Relaxed structures: P-6m2 ZrTe(10-10) on I-42d CdSiAs2(101)

10 cells of ZrTe(10-10) on 4 of CdSiAs2(101), with [1-211] along [010]; the film is strained by +1.7% and −1.8% in the plane and +0.0% along its normal. The learned potential PET-MAD placed the film on the substrate, for up to three pairs of terminations. DFT then relaxed up to 6 Å on each side of the interface, with the rest of the substrate held and the rest of the film rigid, and the same atoms of each slab alone.

The interface (As80Cd40Si40Te40Zr40), relaxed in r2SCAN+rVV10:
240
Lattice="11.7998 0 0 0 12.4103 0 0 0 53.76" pbc="T T F"
As 0.9 6.639 7.424
As 6.8 6.639 7.424
Cd 2.827 5.122 7.898
Cd 8.727 5.122 7.898
Cd 2.498 8.332 8.699
Cd 8.398 8.332 8.699
As 1.248 10.627 8.988
As 7.148 10.627 8.988
As 4.672 3.935 9.146
As 10.572 3.935 9.146
Si 0.032 5.946 9.495
Si 5.932 5.946 9.495
As 1.67 1.82 9.908
As 7.57 1.82 9.908
Si 2.625 12.159 10.07
Si 8.525 12.159 10.07
As 4.634 7.859 10.188
As 10.534 7.859 10.188
Si 3.009 3.571 10.829
Si 8.909 3.571 10.829
Si 5.855 9.783 10.791
Si 11.755 9.783 10.791
As 1.493 5.361 11.291
As 7.393 5.361 11.291
As 4.479 11.655 11.313
As 10.379 11.655 11.313
Cd 0.1 1.312 12.038
Cd 6 1.312 12.038
Cd 2.928 7.386 12.152
Cd 8.828 7.386 12.152
As 4.198 3.092 12.793
As 10.098 3.092 12.793
As 1.22 9.309 12.75
As 7.12 9.309 12.75
Cd 0 4.995 13.414
Cd 5.9 4.995 13.414
Cd 2.95 11.2 13.414
Cd 8.85 11.2 13.414
As 1.475 0.805 14.273
As 7.375 0.805 14.273
As 4.425 7.01 14.273
As 10.325 7.01 14.273
Si 2.95 2.593 14.712
Si 8.85 2.593 14.712
Si 0 8.799 14.712
Si 5.9 8.799 14.712
As 1.713 4.495 15.361
As 7.613 4.495 15.361
As 4.663 10.7 15.361
As 10.563 10.7 15.361
Si 0 0.192 16.01
Si 5.9 0.192 16.01
Si 2.95 6.397 16.01
Si 8.85 6.397 16.01
As 4.425 1.981 16.449
As 10.325 1.981 16.449
As 1.475 8.186 16.449
As 7.375 8.186 16.449
Cd 0 3.996 17.307
Cd 5.9 3.996 17.307
Cd 2.95 10.201 17.307
Cd 8.85 10.201 17.307
As 4.186 5.898 17.956
As 10.086 5.898 17.956
As 1.237 12.103 17.956
As 7.136 12.103 17.956
Cd 2.95 1.594 18.605
Cd 8.85 1.594 18.605
Cd 0 7.8 18.605
Cd 5.9 7.8 18.605
As 1.475 3.61 19.463
As 7.375 3.61 19.463
As 4.425 9.815 19.463
As 10.325 9.815 19.463
Si 2.95 5.398 19.903
Si 8.85 5.398 19.903
Si 0 11.603 19.903
Si 5.9 11.603 19.903
As 4.663 1.095 20.551
As 10.563 1.095 20.551
As 1.713 7.3 20.551
As 7.613 7.3 20.551
Si 0 2.997 21.2
Si 5.9 2.997 21.2
Si 2.95 9.202 21.2
Si 8.85 9.202 21.2
As 4.425 4.785 21.639
As 10.325 4.785 21.639
As 1.475 10.991 21.639
As 7.375 10.991 21.639
Cd 2.95 0.596 22.498
Cd 8.85 0.596 22.498
Cd 0 6.801 22.498
Cd 5.9 6.801 22.498
As 1.237 2.497 23.147
As 7.136 2.497 23.147
As 4.186 8.703 23.147
As 10.086 8.703 23.147
Cd 2.95 4.399 23.796
Cd 8.85 4.399 23.796
Cd 0 10.604 23.796
Cd 5.9 10.604 23.796
As 4.425 0.209 24.654
As 10.325 0.209 24.654
As 1.475 6.415 24.654
As 7.375 6.415 24.654
Si 0 1.998 25.093
Si 5.9 1.998 25.093
Si 2.95 8.203 25.093
Si 8.85 8.203 25.093
As 4.663 3.9 25.742
As 10.563 3.9 25.742
As 1.713 10.105 25.742
As 7.613 10.105 25.742
Si 0 5.802 26.391
Si 5.9 5.802 26.391
Si 2.95 12.007 26.391
Si 8.85 12.007 26.391
As 1.475 1.385 26.83
As 7.375 1.385 26.83
As 4.425 7.59 26.83
As 10.325 7.59 26.83
Cd 2.95 3.4 27.688
Cd 8.85 3.4 27.688
Cd 0 9.605 27.688
Cd 5.9 9.605 27.688
As 1.238 5.309 28.309
As 7.157 5.335 28.293
As 4.176 11.505 28.343
As 10.085 11.51 28.351
Cd 5.946 0.94 28.98
Cd 11.79 1.02 28.987
Cd 3.037 7.096 29.066
Cd 8.964 7.097 29.094
As 4.516 2.987 29.765
As 1.547 9.177 29.801
As 7.471 9.192 29.805
As 10.304 3.01 29.854
Si 5.961 4.832 30.239
Si 0.016 4.824 30.252
Si 2.921 11.054 30.284
Si 8.861 11.067 30.326
As 1.667 0.512 30.98
As 7.579 0.515 30.99
Si 5.589 8.661 30.993
Si 11.492 8.661 31.03
As 4.627 6.572 31.18
As 10.525 6.585 31.225
Si 2.926 2.48 31.444
Si 8.752 2.534 31.621
As 1.803 4.53 31.822
As 7.616 4.597 31.858
As 4.154 10.127 32.086
As 10.105 10.16 32.14
Cd 5.639 12.212 32.615
Cd 11.461 12.374 32.618
As 4.558 2.199 33.116
Cd 11.761 3.49 33.184
As 9.881 1.854 33.55
Cd 5.576 4.702 33.595
Te 2.726 5.788 35.529
Te 6.255 7.052 35.517
Te 1.562 9.517 35.524
Te 0.471 0.747 35.606
Te 7.42 3.318 35.617
Te 9.825 8.239 35.568
Te 5.136 10.779 35.59
Te 8.616 11.867 35.566
Te 3.887 2.034 35.709
Te 10.989 4.671 35.713
Zr 9.81 2.018 36.665
Zr 6.347 0.812 36.842
Zr 5.085 4.596 36.81
Zr 8.575 5.807 36.835
Zr 3.898 8.249 36.801
Zr 10.99 10.706 36.814
Zr 1.527 3.344 36.856
Zr 0.421 7.072 36.856
Zr 7.471 9.479 36.856
Zr 2.757 11.917 36.865
Te 10.405 0.211 38.922
Te 9.232 3.892 38.927
Te 2.149 1.437 38.965
Te 5.686 2.687 38.961
Te 0.972 5.18 38.993
Te 4.507 6.411 38.973
Te 8.048 7.643 38.988
Te 11.582 8.887 38.987
Te 3.336 10.099 38.987
Te 6.871 11.358 38.98
Zr 8.044 1.435 40.048
Zr 11.594 2.68 40.047
Zr 0.966 11.368 40.049
Zr 4.508 0.193 40.059
Zr 3.325 3.921 40.062
Zr 6.878 5.158 40.056
Zr 10.396 6.387 40.066
Zr 2.146 7.644 40.07
Zr 5.697 8.881 40.073
Zr 9.235 10.134 40.063
Te 0.378 0.816 42.244
Te 3.918 2.057 42.244
Te 7.458 3.298 42.244
Te 10.998 4.539 42.244
Te 2.738 5.78 42.244
Te 6.278 7.021 42.244
Te 9.818 8.262 42.244
Te 1.558 9.503 42.244
Te 5.098 10.744 42.244
Te 8.637 11.985 42.244
Zr 6.277 0.816 43.368
Zr 9.817 2.057 43.368
Zr 1.557 3.298 43.368
Zr 5.097 4.539 43.368
Zr 8.637 5.78 43.368
Zr 0.377 7.021 43.368
Zr 3.917 8.262 43.368
Zr 7.457 9.503 43.368
Zr 10.997 10.744 43.368
Zr 2.737 11.985 43.368
Te 10.404 0.192 45.565
Te 2.144 1.433 45.565
Te 5.684 2.675 45.565
Te 9.223 3.916 45.565
Te 0.964 5.157 45.565
Te 4.504 6.398 45.565
Te 8.044 7.639 45.565
Te 11.584 8.88 45.565
Te 3.324 10.121 45.565
Te 6.864 11.362 45.565
Zr 4.502 0.191 46.344
Zr 8.042 1.432 46.344
Zr 11.582 2.673 46.344
Zr 3.322 3.914 46.344
Zr 6.862 5.155 46.344
Zr 10.402 6.396 46.344
Zr 2.142 7.637 46.344
Zr 5.682 8.878 46.344
Zr 9.222 10.119 46.344
Zr 0.962 11.36 46.344
